Relaxed structures from a DFT study of the etch step *Zr + *OH + HF(g) → *Zr-F + H2O(g) (HF turning OH into H2O) on hydroxylated monoclinic ZrO2(001), with 7.5 bridging OH per nm²

They can include metastable forms and reference structures, such as a clean host or a free molecule. Learned potentials proposed many of the starting structures, and made any amorphous part.

A slab (H16O72Zr32), relaxed in r2SCAN+rVV10 with the first 36 atoms held:
120
Lattice="10.2553 0 0 0 10.4642 0 0 0 25" pbc="T T F"
H 3.344 1.965 6.001
H 8.471 1.965 6.001
H 3.344 7.197 6
H 8.47 7.197 6.002
O 3.894 1.322 6.456
O 9.021 1.323 6.457
O 3.893 6.554 6.456
O 9.021 6.554 6.457
H 0.603 0.282 6.557
H 5.73 0.278 6.562
H 0.602 5.511 6.561
H 5.73 5.51 6.561
O 4.349 3.903 6.783
O 9.478 3.904 6.783
O 4.349 9.136 6.783
O 9.477 9.136 6.783
O 1.222 0.825 7.076
O 6.349 0.824 7.078
O 1.222 6.057 7.077
O 6.349 6.056 7.077
Zr 3.026 5.014 7.702
Zr 8.153 5.014 7.702
Zr 3.026 10.246 7.702
Zr 8.154 10.246 7.702
Zr 5.121 2.435 7.93
Zr 10.249 2.435 7.93
Zr 5.122 7.667 7.93
Zr 10.249 7.667 7.93
O 1.74 3.493 8.247
O 6.868 3.492 8.246
O 1.74 8.725 8.247
O 6.868 8.724 8.246
O 3.649 1.244 9.036
O 8.777 1.244 9.037
O 3.649 6.476 9.036
O 8.777 6.476 9.037
O 4.069 3.925 9.339
O 9.196 3.925 9.339
O 4.069 9.157 9.339
O 9.196 9.157 9.339
O 0.862 1.637 9.843
O 5.989 1.637 9.843
O 0.862 6.869 9.843
O 5.989 6.87 9.843
Zr 2.497 2.8 10.24
Zr 7.624 2.8 10.241
Zr 2.496 8.032 10.24
Zr 7.624 8.032 10.241
Zr 4.759 0.224 10.676
Zr 9.886 0.224 10.676
Zr 4.759 5.456 10.676
Zr 9.886 5.456 10.676
O 1.31 4.28 10.997
O 6.438 4.28 10.996
O 1.311 9.513 10.996
O 6.438 9.512 10.996
O 3.188 1.336 11.628
O 8.315 1.336 11.628
O 3.187 6.569 11.628
O 8.315 6.568 11.628
O 3.659 3.879 11.924
O 8.786 3.878 11.924
O 3.659 9.111 11.923
O 8.787 9.11 11.923
O 0.404 0.931 12.565
O 5.531 0.931 12.565
O 0.403 6.163 12.565
O 5.531 6.163 12.565
Zr 2.092 4.993 12.877
Zr 7.22 4.993 12.877
Zr 2.092 10.225 12.877
Zr 7.22 10.225 12.877
Zr 4.348 2.424 13.314
Zr 9.476 2.424 13.314
Zr 4.348 7.656 13.314
Zr 9.476 7.656 13.314
O 0.874 3.56 13.692
O 6.001 3.56 13.692
O 0.874 8.792 13.692
O 6.002 8.792 13.692
O 2.769 1.297 14.223
O 7.896 1.297 14.223
O 2.769 6.529 14.223
O 7.897 6.529 14.223
O 3.212 3.981 14.506
O 8.34 3.981 14.506
O 3.213 9.213 14.506
O 8.34 9.213 14.506
O 5.079 1.763 15.329
O 10.207 1.763 15.328
O 5.079 6.995 15.329
O 10.207 6.996 15.329
Zr 1.72 2.783 15.615
Zr 6.847 2.782 15.615
Zr 1.719 8.015 15.615
Zr 6.847 8.015 15.615
Zr 3.805 0.22 15.86
Zr 8.933 0.22 15.859
Zr 3.805 5.453 15.86
Zr 8.933 5.453 15.86
O 0.508 4.427 16.428
O 5.635 4.427 16.428
O 0.509 9.66 16.427
O 5.636 9.659 16.427
O 2.472 1.321 16.788
O 7.6 1.321 16.788
O 2.473 6.554 16.789
O 7.6 6.554 16.788
H 1.125 4.994 16.926
H 6.253 4.995 16.925
H 1.125 10.231 16.922
H 6.253 10.228 16.924
O 2.955 3.897 17.086
O 8.083 3.898 17.086
O 2.956 9.13 17.086
O 8.083 9.129 17.086
H 3.495 3.251 17.548
H 8.622 3.251 17.547
H 3.496 8.482 17.545
H 8.623 8.482 17.547

A slab (FH17O72Zr32), relaxed in r2SCAN+rVV10 with the first 36 atoms held:
122
Lattice="10.2553 0 0 0 10.4642 0 0 0 25" pbc="T T F"
H 3.344 1.965 6.001
H 8.471 1.965 6.001
H 3.344 7.197 6
H 8.47 7.197 6.002
O 3.894 1.322 6.456
O 9.021 1.323 6.457
O 3.893 6.554 6.456
O 9.021 6.554 6.457
H 0.603 0.282 6.557
H 5.73 0.278 6.562
H 0.602 5.511 6.561
H 5.73 5.51 6.561
O 4.349 3.903 6.783
O 9.478 3.904 6.783
O 4.349 9.136 6.783
O 9.477 9.136 6.783
O 1.222 0.825 7.076
O 6.349 0.824 7.078
O 1.222 6.057 7.077
O 6.349 6.056 7.077
Zr 3.026 5.014 7.702
Zr 8.153 5.014 7.702
Zr 3.026 10.246 7.702
Zr 8.154 10.246 7.702
Zr 5.121 2.435 7.93
Zr 10.249 2.435 7.93
Zr 5.122 7.667 7.93
Zr 10.249 7.667 7.93
O 1.74 3.493 8.247
O 6.868 3.492 8.246
O 1.74 8.725 8.247
O 6.868 8.724 8.246
O 3.649 1.244 9.036
O 8.777 1.244 9.037
O 3.649 6.476 9.036
O 8.777 6.476 9.037
O 4.066 3.924 9.347
O 9.199 3.925 9.338
O 4.069 9.157 9.336
O 9.196 9.156 9.338
O 0.861 1.64 9.844
O 5.99 1.638 9.84
O 0.862 6.87 9.842
O 5.987 6.871 9.846
Zr 2.493 2.802 10.246
Zr 7.624 2.801 10.238
Zr 2.497 8.033 10.238
Zr 7.624 8.031 10.239
Zr 4.758 0.226 10.673
Zr 9.885 0.223 10.674
Zr 4.757 5.458 10.678
Zr 9.893 5.455 10.677
O 1.318 4.283 11.004
O 6.442 4.286 10.988
O 1.31 9.514 10.993
O 6.435 9.51 10.994
O 3.186 1.34 11.632
O 8.317 1.339 11.623
O 3.189 6.573 11.624
O 8.319 6.567 11.63
O 8.793 3.878 11.919
O 3.659 9.115 11.917
O 8.781 9.11 11.921
O 3.658 3.885 11.953
O 0.403 0.931 12.563
O 5.53 0.93 12.556
O 0.41 6.158 12.567
O 5.53 6.161 12.57
Zr 2.102 4.998 12.898
Zr 7.215 4.984 12.875
Zr 2.089 10.227 12.876
Zr 7.219 10.223 12.873
Zr 4.342 2.41 13.325
Zr 9.486 2.43 13.302
Zr 9.459 7.641 13.311
Zr 4.353 7.668 13.303
O 0.901 3.549 13.694
O 6.012 3.531 13.664
O 0.86 8.79 13.681
O 6.001 8.801 13.698
O 2.755 1.296 14.233
O 7.924 1.286 14.211
O 2.796 6.536 14.213
O 7.869 6.519 14.226
O 8.35 3.971 14.493
O 3.203 9.217 14.49
O 8.338 9.205 14.51
O 3.225 3.987 14.594
O 5.1 1.715 15.295
O 10.223 1.77 15.335
O 5.062 7.03 15.347
O 10.179 6.988 15.294
Zr 1.697 2.804 15.64
Zr 6.866 2.754 15.579
Zr 1.695 8.001 15.582
Zr 6.85 8.026 15.635
Zr 3.804 0.209 15.855
Zr 8.947 0.211 15.856
Zr 3.835 5.503 15.899
Zr 8.907 5.451 15.863
O 5.659 4.373 16.312
O 0.498 4.444 16.422
O 0.513 9.65 16.426
O 5.631 9.663 16.447
O 2.307 6.47 16.719
O 7.615 1.309 16.777
O 2.53 1.371 16.804
H 1.125 5.124 16.765
O 7.626 6.591 16.802
H 6.252 10.243 16.925
H 6.153 4.802 17.029
H 1.122 10.155 16.99
O 8.059 3.886 17.077
O 2.948 9.085 17.055
O 8.089 9.148 17.096
O 2.982 3.907 17.27
H 3.489 3.108 17.466
H 8.586 3.254 17.574
H 3.455 8.484 17.607
H 8.613 8.483 17.551
H 3.63 4.88 18.142
F 4.295 5.637 18.25

A slab (FH17O72Zr32), relaxed in r2SCAN+rVV10 with the first 36 atoms held:
122
Lattice="10.2553 0 0 0 10.4642 0 0 0 25" pbc="T T F"
H 3.344 1.965 6.001
H 8.471 1.965 6.001
H 3.344 7.197 6
H 8.47 7.197 6.002
O 3.894 1.322 6.456
O 9.021 1.323 6.457
O 3.893 6.554 6.456
O 9.021 6.554 6.457
H 0.603 0.282 6.557
H 5.73 0.278 6.562
H 0.602 5.511 6.561
H 5.73 5.51 6.561
O 4.349 3.903 6.783
O 9.478 3.904 6.783
O 4.349 9.136 6.783
O 9.477 9.136 6.783
O 1.222 0.825 7.076
O 6.349 0.824 7.078
O 1.222 6.057 7.077
O 6.349 6.056 7.077
Zr 3.026 5.014 7.702
Zr 8.153 5.014 7.702
Zr 3.026 10.246 7.702
Zr 8.154 10.246 7.702
Zr 5.121 2.435 7.93
Zr 10.249 2.435 7.93
Zr 5.122 7.667 7.93
Zr 10.249 7.667 7.93
O 1.74 3.493 8.247
O 6.868 3.492 8.246
O 1.74 8.725 8.247
O 6.868 8.724 8.246
O 3.649 1.244 9.036
O 8.777 1.244 9.037
O 3.649 6.476 9.036
O 8.777 6.476 9.037
O 4.068 3.925 9.341
O 9.198 3.925 9.338
O 4.068 9.158 9.339
O 9.197 9.157 9.337
O 0.86 1.639 9.845
O 5.988 1.639 9.845
O 0.861 6.871 9.846
O 5.987 6.871 9.846
Zr 2.495 2.801 10.244
Zr 7.625 2.8 10.239
Zr 2.497 8.033 10.241
Zr 7.624 8.031 10.238
Zr 4.756 0.225 10.676
Zr 9.886 0.222 10.675
Zr 4.756 5.456 10.677
Zr 9.891 5.453 10.676
O 1.318 4.283 11
O 6.439 4.283 10.99
O 1.311 9.513 10.996
O 6.436 9.513 10.994
O 3.185 1.337 11.629
O 8.314 1.335 11.628
O 3.184 6.569 11.632
O 8.318 6.567 11.622
O 3.663 3.879 11.932
O 8.789 3.875 11.917
O 3.658 9.109 11.922
O 8.783 9.109 11.916
O 0.402 0.926 12.565
O 5.524 0.926 12.571
O 0.401 6.153 12.575
O 5.525 6.156 12.57
Zr 2.101 4.994 12.89
Zr 7.219 4.989 12.87
Zr 2.096 10.229 12.876
Zr 7.214 10.224 12.872
Zr 4.355 2.433 13.324
Zr 9.477 2.421 13.308
Zr 4.34 7.654 13.314
Zr 9.468 7.652 13.304
O 0.891 3.543 13.683
O 6.022 3.539 13.686
O 0.868 8.792 13.688
O 6 8.782 13.689
O 2.777 1.309 14.225
O 7.896 1.295 14.221
O 2.763 6.542 14.234
O 7.89 6.524 14.206
O 3.228 4.003 14.528
O 8.349 3.977 14.492
O 3.206 9.23 14.5
O 8.332 9.212 14.491
O 5.079 1.762 15.348
O 10.193 1.765 15.323
O 5.054 7.012 15.338
O 10.175 7.008 15.327
Zr 6.865 2.75 15.614
Zr 1.727 2.758 15.602
Zr 1.693 8.026 15.61
Zr 6.84 8.008 15.603
Zr 8.949 5.426 15.841
Zr 3.802 0.211 15.872
Zr 8.942 0.199 15.851
Zr 3.776 5.49 15.908
O 0.517 4.428 16.42
O 5.731 4.484 16.389
O 0.512 9.673 16.433
O 5.65 9.659 16.422
H 6.4 5.209 16.528
H 1.149 5.109 16.746
O 7.535 6.475 16.745
O 2.374 1.227 16.765
O 7.596 1.277 16.788
O 2.321 6.501 16.771
H 1.149 10.314 16.823
H 6.271 10.248 16.891
O 3.034 3.794 16.994
O 8.136 3.848 17.067
O 2.988 9.071 17.063
O 8.104 9.071 17.057
H 8.719 3.212 17.488
H 3.527 8.442 17.55
H 8.654 8.455 17.547
H 5.249 4.998 17.809
H 2.91 3.744 17.944
F 4.639 5.662 18.184

A slab (FH15O71Zr32), relaxed in r2SCAN+rVV10 with the first 36 atoms held:
119
Lattice="10.2553 0 0 0 10.4642 0 0 0 25" pbc="T T F"
H 3.344 1.965 6.001
H 8.471 1.965 6.001
H 3.344 7.197 6
H 8.47 7.197 6.002
O 3.894 1.322 6.456
O 9.021 1.323 6.457
O 3.893 6.554 6.456
O 9.021 6.554 6.457
H 0.603 0.282 6.557
H 5.73 0.278 6.562
H 0.602 5.511 6.561
H 5.73 5.51 6.561
O 4.349 3.903 6.783
O 9.478 3.904 6.783
O 4.349 9.136 6.783
O 9.477 9.136 6.783
O 1.222 0.825 7.076
O 6.349 0.824 7.078
O 1.222 6.057 7.077
O 6.349 6.056 7.077
Zr 3.026 5.014 7.702
Zr 8.153 5.014 7.702
Zr 3.026 10.246 7.702
Zr 8.154 10.246 7.702
Zr 5.121 2.435 7.93
Zr 10.249 2.435 7.93
Zr 5.122 7.667 7.93
Zr 10.249 7.667 7.93
O 1.74 3.493 8.247
O 6.868 3.492 8.246
O 1.74 8.725 8.247
O 6.868 8.724 8.246
O 3.649 1.244 9.036
O 8.777 1.244 9.037
O 3.649 6.476 9.036
O 8.777 6.476 9.037
O 4.069 3.927 9.342
O 9.197 3.925 9.339
O 4.069 9.156 9.336
O 9.197 9.155 9.337
O 0.861 1.639 9.841
O 5.989 1.642 9.845
O 0.861 6.869 9.844
O 5.984 6.873 9.854
Zr 2.495 2.802 10.239
Zr 7.625 2.803 10.243
Zr 2.495 8.031 10.239
Zr 7.625 8.03 10.239
Zr 4.763 0.222 10.669
Zr 9.887 0.222 10.673
Zr 4.759 5.454 10.685
Zr 9.885 5.454 10.676
O 1.314 4.287 10.995
O 6.441 4.288 10.995
O 1.313 9.511 10.991
O 6.442 9.514 10.989
O 3.19 1.334 11.616
O 8.315 1.335 11.628
O 3.183 6.571 11.641
O 8.316 6.568 11.628
O 3.655 3.875 11.928
O 8.789 3.879 11.922
O 3.665 9.109 11.916
O 8.786 9.107 11.921
O 0.408 0.928 12.55
O 5.525 0.913 12.566
O 5.514 6.145 12.595
O 0.408 6.166 12.568
Zr 2.092 4.997 12.876
Zr 7.223 4.989 12.891
Zr 2.107 10.248 12.866
Zr 7.211 10.211 12.879
Zr 4.348 2.412 13.313
Zr 9.473 2.409 13.306
Zr 9.457 7.646 13.31
Zr 4.343 7.67 13.318
O 0.891 3.547 13.673
O 6.013 3.543 13.682
O 0.869 8.804 13.696
O 6.013 8.754 13.683
O 2.787 1.295 14.202
O 7.883 1.283 14.217
O 7.915 6.513 14.221
O 2.768 6.534 14.266
O 3.232 3.992 14.514
O 8.354 3.96 14.505
O 3.205 9.236 14.487
O 8.337 9.198 14.504
O 10.194 1.739 15.286
O 5.075 1.775 15.333
O 10.225 7.012 15.326
O 5.042 7.01 15.379
Zr 6.857 2.772 15.614
Zr 6.873 7.978 15.637
Zr 1.68 8.077 15.552
Zr 1.62 2.88 15.659
Zr 8.923 0.212 15.849
Zr 3.861 5.408 15.822
Zr 3.772 0.273 15.866
Zr 9.033 5.372 15.88
O 0.518 4.409 16.379
O 5.682 4.484 16.352
O 0.522 9.695 16.407
O 5.624 9.65 16.406
O 2.392 1.331 16.766
O 7.597 1.304 16.785
H 6.317 5.098 16.783
O 7.625 6.512 16.774
H 1.141 10.332 16.825
O 2.353 6.455 16.867
H 6.237 10.228 16.897
F 3.054 3.924 17.032
H 1.664 5.75 16.975
O 2.958 9.06 17.019
O 8.074 3.866 17.092
O 8.096 9.106 17.08
H 8.592 3.218 17.576
H 3.521 8.5 17.557
H 8.623 8.467 17.567

A slab (FH15O71Zr32), relaxed in r2SCAN+rVV10 with the first 36 atoms held:
119
Lattice="10.2553 0 0 0 10.4642 0 0 0 25" pbc="T T F"
H 3.344 1.965 6.001
H 8.471 1.965 6.001
H 3.344 7.197 6
H 8.47 7.197 6.002
O 3.894 1.322 6.456
O 9.021 1.323 6.457
O 3.894 6.554 6.456
O 9.021 6.554 6.456
H 0.603 0.282 6.557
H 5.73 0.278 6.562
H 0.602 5.511 6.561
H 5.73 5.51 6.561
O 4.349 3.903 6.783
O 9.478 3.904 6.783
O 4.349 9.136 6.783
O 9.477 9.136 6.783
O 1.222 0.825 7.076
O 6.349 0.824 7.078
O 1.222 6.057 7.077
O 6.349 6.056 7.077
Zr 3.026 5.014 7.702
Zr 8.153 5.014 7.702
Zr 3.026 10.246 7.702
Zr 8.154 10.246 7.702
Zr 5.121 2.435 7.93
Zr 10.249 2.435 7.93
Zr 5.122 7.667 7.93
Zr 10.249 7.667 7.93
O 1.74 3.493 8.247
O 6.868 3.492 8.246
O 1.74 8.725 8.247
O 6.868 8.724 8.246
O 3.649 1.244 9.036
O 8.777 1.244 9.037
O 3.649 6.476 9.036
O 8.777 6.476 9.036
O 4.069 3.925 9.339
O 9.196 3.925 9.34
O 4.068 9.156 9.34
O 9.196 9.157 9.34
O 0.862 1.636 9.844
O 5.99 1.637 9.842
O 0.862 6.869 9.843
O 5.99 6.869 9.843
Zr 2.497 2.799 10.24
Zr 7.623 2.8 10.24
Zr 2.495 8.032 10.241
Zr 7.625 8.031 10.241
Zr 4.76 0.224 10.675
Zr 9.887 0.223 10.676
Zr 4.758 5.456 10.676
Zr 9.886 5.456 10.676
O 1.31 4.279 10.997
O 6.438 4.281 10.997
O 1.309 9.51 11
O 6.439 9.511 10.995
O 3.188 1.335 11.628
O 8.316 1.338 11.627
O 3.188 6.57 11.627
O 8.317 6.569 11.63
O 3.658 3.878 11.923
O 8.786 3.88 11.925
O 3.659 9.113 11.925
O 8.788 9.109 11.926
O 0.402 0.929 12.567
O 5.535 0.931 12.559
O 0.407 6.163 12.564
O 5.531 6.165 12.566
Zr 2.092 4.989 12.876
Zr 7.218 4.992 12.881
Zr 2.09 10.224 12.881
Zr 7.22 10.224 12.878
Zr 4.348 2.418 13.312
Zr 9.471 2.424 13.312
Zr 4.35 7.662 13.311
Zr 9.476 7.652 13.317
O 0.874 3.559 13.692
O 5.999 3.56 13.69
O 0.878 8.784 13.698
O 6.004 8.794 13.692
O 2.765 1.299 14.221
O 7.896 1.293 14.222
O 2.775 6.527 14.222
O 7.898 6.526 14.227
O 3.216 3.976 14.508
O 8.337 3.977 14.511
O 3.213 9.218 14.513
O 8.341 9.209 14.511
O 5.078 1.752 15.316
O 10.204 1.768 15.321
O 5.074 7.002 15.324
O 10.216 6.981 15.332
Zr 1.708 2.779 15.615
Zr 6.838 2.782 15.618
Zr 1.722 8.011 15.618
Zr 6.847 8.021 15.62
Zr 3.816 5.456 15.841
Zr 3.791 0.232 15.872
Zr 8.931 0.223 15.86
Zr 8.929 5.449 15.868
O 5.634 4.437 16.407
O 0.505 9.655 16.42
O 5.624 9.654 16.435
O 0.507 4.422 16.453
O 2.423 1.313 16.773
O 7.603 1.328 16.787
O 2.477 6.527 16.789
O 7.605 6.566 16.791
H 1.138 5.041 16.87
H 6.241 4.975 16.946
H 1.121 10.235 16.907
H 6.238 10.212 16.946
F 2.964 3.891 17.003
O 8.069 3.902 17.091
O 2.948 9.12 17.088
O 8.076 9.14 17.091
H 8.593 3.262 17.578
H 3.498 8.49 17.558
H 8.614 8.495 17.557

A slab (FH15O71Zr32), relaxed in r2SCAN+rVV10 with the first 36 atoms held:
119
Lattice="10.2553 0 0 0 10.4642 0 0 0 25" pbc="T T F"
H 3.34 1.96 6
H 8.47 1.96 6
H 3.34 7.2 6
H 8.47 7.2 6
O 3.89 1.32 6.46
O 9.02 1.32 6.46
O 3.89 6.55 6.46
O 9.02 6.55 6.46
H 0.6 0.28 6.56
H 5.73 0.28 6.56
H 0.6 5.51 6.56
H 5.73 5.51 6.56
O 4.35 3.9 6.78
O 9.48 3.9 6.78
O 4.35 9.14 6.78
O 9.48 9.14 6.78
O 1.22 0.83 7.08
O 6.35 0.82 7.08
O 1.22 6.06 7.08
O 6.35 6.06 7.08
Zr 3.03 5.01 7.7
Zr 8.15 5.01 7.7
Zr 3.03 10.25 7.7
Zr 8.15 10.25 7.7
Zr 5.12 2.43 7.93
Zr 10.25 2.44 7.93
Zr 5.12 7.67 7.93
Zr 10.25 7.67 7.93
O 1.74 3.49 8.25
O 6.87 3.49 8.25
O 1.74 8.72 8.25
O 6.87 8.72 8.25
O 3.65 1.24 9.04
O 8.78 1.24 9.04
O 3.65 6.48 9.04
O 8.78 6.48 9.04
O 4.07 3.924 9.336
O 9.195 3.926 9.338
O 4.071 9.157 9.336
O 9.196 9.157 9.338
O 0.862 1.639 9.848
O 5.99 1.636 9.842
O 0.863 6.87 9.848
O 5.991 6.869 9.842
Zr 2.496 2.8 10.243
Zr 7.626 2.797 10.243
Zr 2.498 8.031 10.24
Zr 7.625 8.031 10.24
Zr 4.76 0.222 10.678
Zr 9.887 0.222 10.676
Zr 4.761 5.457 10.675
Zr 9.887 5.457 10.676
O 1.311 4.28 10.999
O 6.44 4.278 10.995
O 1.313 9.513 10.996
O 6.44 9.513 10.998
O 3.189 1.337 11.629
O 8.316 1.335 11.631
O 3.189 6.567 11.63
O 8.316 6.568 11.629
O 3.66 3.88 11.924
O 8.789 3.875 11.925
O 3.661 9.11 11.922
O 8.788 9.111 11.925
O 0.406 0.929 12.567
O 5.533 0.932 12.567
O 0.402 6.159 12.569
O 5.536 6.162 12.559
Zr 2.092 4.993 12.881
Zr 7.223 4.992 12.877
Zr 2.094 10.222 12.876
Zr 7.221 10.224 12.881
Zr 4.352 2.43 13.311
Zr 9.478 2.42 13.317
Zr 4.35 7.651 13.313
Zr 9.473 7.655 13.313
O 0.88 3.551 13.696
O 6.006 3.559 13.691
O 0.877 8.789 13.691
O 6.002 8.789 13.689
O 2.776 1.296 14.223
O 7.899 1.295 14.227
O 2.765 6.532 14.222
O 7.896 6.526 14.223
O 3.214 3.987 14.512
O 8.343 3.979 14.509
O 3.218 9.209 14.507
O 8.339 9.211 14.51
O 5.075 1.771 15.325
O 10.216 1.751 15.334
O 5.079 6.984 15.317
O 10.205 7.001 15.322
Zr 1.724 2.778 15.618
Zr 6.848 2.788 15.619
Zr 1.71 8.01 15.615
Zr 6.839 8.013 15.618
Zr 3.818 0.224 15.841
Zr 8.931 0.216 15.868
Zr 3.793 5.464 15.872
Zr 8.932 5.454 15.86
O 0.508 4.424 16.418
O 5.627 4.424 16.432
O 5.637 9.671 16.405
O 0.51 9.654 16.452
O 2.478 1.294 16.789
O 7.604 1.33 16.79
O 2.422 6.543 16.772
O 7.602 6.557 16.787
H 1.123 5.008 16.902
H 6.241 4.986 16.938
H 6.244 10.215 16.939
H 1.14 10.274 16.869
F 2.966 9.122 17.002
O 2.951 3.887 17.087
O 8.08 3.905 17.088
O 8.073 9.131 17.088
H 3.499 3.255 17.558
H 8.614 3.258 17.555
H 8.595 8.489 17.576

A slab (FH15O71Zr32), relaxed in r2SCAN+rVV10 with the first 36 atoms held:
119
Lattice="10.2553 0 0 0 10.4642 0 0 0 25" pbc="T T F"
H 3.34 1.96 6
H 8.47 1.96 6
H 3.34 7.2 6
H 8.47 7.2 6
O 3.89 1.32 6.46
O 9.02 1.32 6.46
O 3.89 6.55 6.46
O 9.02 6.55 6.46
H 0.6 0.28 6.56
H 5.73 0.28 6.56
H 0.6 5.51 6.56
H 5.73 5.51 6.56
O 4.35 3.9 6.78
O 9.48 3.9 6.78
O 4.35 9.14 6.78
O 9.48 9.14 6.78
O 1.22 0.83 7.08
O 6.35 0.82 7.08
O 1.22 6.06 7.08
O 6.35 6.06 7.08
Zr 3.03 5.01 7.7
Zr 8.15 5.01 7.7
Zr 3.03 10.25 7.7
Zr 8.15 10.25 7.7
Zr 5.12 2.43 7.93
Zr 10.25 2.44 7.93
Zr 5.12 7.67 7.93
Zr 10.25 7.67 7.93
O 1.74 3.49 8.25
O 6.87 3.49 8.25
O 1.74 8.72 8.25
O 6.87 8.72 8.25
O 3.65 1.24 9.04
O 8.78 1.24 9.04
O 3.65 6.48 9.04
O 8.78 6.48 9.04
O 4.07 3.924 9.338
O 9.195 3.925 9.338
O 4.072 9.157 9.335
O 9.196 9.157 9.338
O 0.862 1.64 9.847
O 5.992 1.633 9.838
O 0.864 6.869 9.845
O 5.991 6.866 9.843
Zr 2.497 2.799 10.245
Zr 7.625 2.798 10.243
Zr 2.497 8.031 10.24
Zr 7.626 8.03 10.24
Zr 4.761 0.222 10.677
Zr 9.888 0.223 10.675
Zr 4.759 5.456 10.678
Zr 9.887 5.458 10.675
O 1.31 4.277 11
O 6.438 4.277 10.998
O 1.314 9.516 10.992
O 6.439 9.509 10.998
O 3.19 1.335 11.632
O 8.316 1.336 11.63
O 3.189 6.568 11.631
O 8.316 6.566 11.63
O 3.658 3.877 11.929
O 8.788 3.877 11.925
O 3.663 9.111 11.921
O 8.787 9.109 11.923
O 0.407 0.935 12.562
O 5.54 0.937 12.557
O 0.407 6.165 12.559
O 5.535 6.166 12.564
Zr 2.091 4.991 12.879
Zr 7.22 4.991 12.879
Zr 2.094 10.225 12.875
Zr 7.223 10.225 12.875
Zr 4.348 2.415 13.321
Zr 9.483 2.426 13.314
Zr 4.353 7.659 13.312
Zr 9.473 7.651 13.314
O 0.872 3.567 13.7
O 5.997 3.564 13.695
O 0.872 8.791 13.68
O 5.999 8.8 13.696
O 2.762 1.292 14.231
O 7.906 1.295 14.228
O 2.767 6.534 14.225
O 7.891 6.528 14.226
O 3.215 3.981 14.518
O 8.341 3.978 14.51
O 3.209 9.211 14.502
O 8.335 9.216 14.508
O 5.093 1.744 15.309
O 10.227 1.739 15.331
O 5.083 6.998 15.325
O 10.218 6.97 15.309
Zr 1.727 2.792 15.635
Zr 6.838 2.786 15.612
Zr 1.733 7.999 15.588
Zr 6.844 8.026 15.62
Zr 3.786 0.225 15.878
Zr 8.927 0.24 15.854
Zr 3.809 5.457 15.865
Zr 8.929 5.454 15.863
F 0.433 9.574 16.29
O 0.493 4.416 16.447
O 5.632 4.425 16.43
O 5.615 9.648 16.453
O 7.596 1.329 16.787
O 2.556 1.406 16.807
O 2.475 6.566 16.784
O 7.613 6.577 16.794
H 1.109 4.969 16.96
H 6.245 4.969 16.956
H 6.231 10.21 16.956
O 2.948 3.947 17.113
O 8.067 3.907 17.091
O 2.874 9.146 17.069
O 8.094 9.154 17.093
H 3.471 3.272 17.553
H 8.604 3.265 17.562
H 3.389 8.51 17.574
H 8.601 8.484 17.56

A slab (FH15O71Zr32), relaxed in r2SCAN+rVV10 with the first 36 atoms held:
119
Lattice="10.2553 0 0 0 10.4642 0 0 0 25" pbc="T T F"
H 3.344 1.965 6.001
H 8.471 1.965 6.001
H 3.344 7.197 6
H 8.47 7.197 6.002
O 3.894 1.322 6.456
O 9.021 1.323 6.457
O 3.893 6.554 6.456
O 9.021 6.554 6.457
H 0.603 0.282 6.557
H 5.73 0.278 6.562
H 0.602 5.511 6.561
H 5.73 5.51 6.561
O 4.349 3.903 6.783
O 9.478 3.904 6.783
O 4.349 9.136 6.783
O 9.477 9.136 6.783
O 1.222 0.825 7.076
O 6.349 0.824 7.078
O 1.222 6.057 7.077
O 6.349 6.056 7.077
Zr 3.026 5.014 7.702
Zr 8.153 5.014 7.702
Zr 3.026 10.246 7.702
Zr 8.154 10.246 7.702
Zr 5.121 2.435 7.93
Zr 10.249 2.435 7.93
Zr 5.122 7.667 7.93
Zr 10.249 7.667 7.93
O 1.74 3.493 8.247
O 6.868 3.492 8.246
O 1.74 8.725 8.247
O 6.868 8.724 8.246
O 3.649 1.244 9.036
O 8.777 1.244 9.037
O 3.649 6.476 9.036
O 8.777 6.476 9.037
O 4.067 3.923 9.341
O 9.197 3.924 9.34
O 4.068 9.157 9.34
O 9.196 9.156 9.34
O 0.865 1.632 9.838
O 5.99 1.637 9.842
O 0.866 6.864 9.836
O 5.99 6.87 9.841
Zr 2.495 2.799 10.242
Zr 7.625 2.799 10.241
Zr 2.496 8.031 10.24
Zr 7.623 8.033 10.24
Zr 4.758 0.226 10.675
Zr 9.886 0.225 10.676
Zr 4.759 5.456 10.675
Zr 9.887 5.458 10.674
O 1.304 4.272 11.005
O 6.441 4.28 10.992
O 1.304 9.504 11.003
O 6.438 9.514 10.994
O 3.188 1.339 11.63
O 8.316 1.337 11.632
O 3.189 6.569 11.627
O 8.318 6.57 11.627
O 3.655 3.884 11.93
O 8.791 3.877 11.928
O 3.655 9.114 11.924
O 8.786 9.114 11.927
O 0.414 0.945 12.554
O 5.533 0.936 12.562
O 0.412 6.179 12.553
O 5.537 6.163 12.554
Zr 2.086 4.99 12.883
Zr 7.223 4.994 12.874
Zr 2.092 10.223 12.878
Zr 7.218 10.223 12.877
Zr 4.349 2.425 13.317
Zr 9.481 2.422 13.318
Zr 4.349 7.651 13.307
Zr 9.472 7.655 13.318
O 0.864 3.569 13.712
O 5.999 3.571 13.687
O 0.858 8.825 13.715
O 6 8.789 13.679
O 2.761 1.288 14.229
O 7.901 1.295 14.231
O 2.761 6.534 14.219
O 7.891 6.528 14.219
O 3.209 3.981 14.522
O 8.34 3.977 14.512
O 3.231 9.187 14.516
O 8.326 9.213 14.514
O 10.236 1.712 15.337
O 5.083 1.777 15.302
O 5.079 6.983 15.309
O 10.216 6.967 15.294
Zr 1.724 2.792 15.644
Zr 6.832 2.803 15.614
Zr 1.724 7.999 15.6
Zr 6.831 8.021 15.611
Zr 3.795 0.233 15.845
Zr 8.9 0.239 15.865
Zr 3.793 5.464 15.87
Zr 8.929 5.457 15.86
O 5.622 4.428 16.437
F 0.34 9.511 16.392
O 5.608 9.661 16.391
O 0.486 4.409 16.45
O 2.57 1.407 16.818
O 7.595 1.354 16.793
O 2.42 6.54 16.764
O 7.621 6.586 16.788
H 1.106 4.984 16.938
H 6.232 4.967 16.97
O 2.792 9.217 17.043
H 6.198 10.159 16.982
O 2.945 3.944 17.117
O 8.06 3.924 17.097
O 8.025 9.168 17.109
H 3.486 3.27 17.538
H 8.593 3.275 17.564
H 8.541 8.497 17.564
H 2.243 9.648 17.705
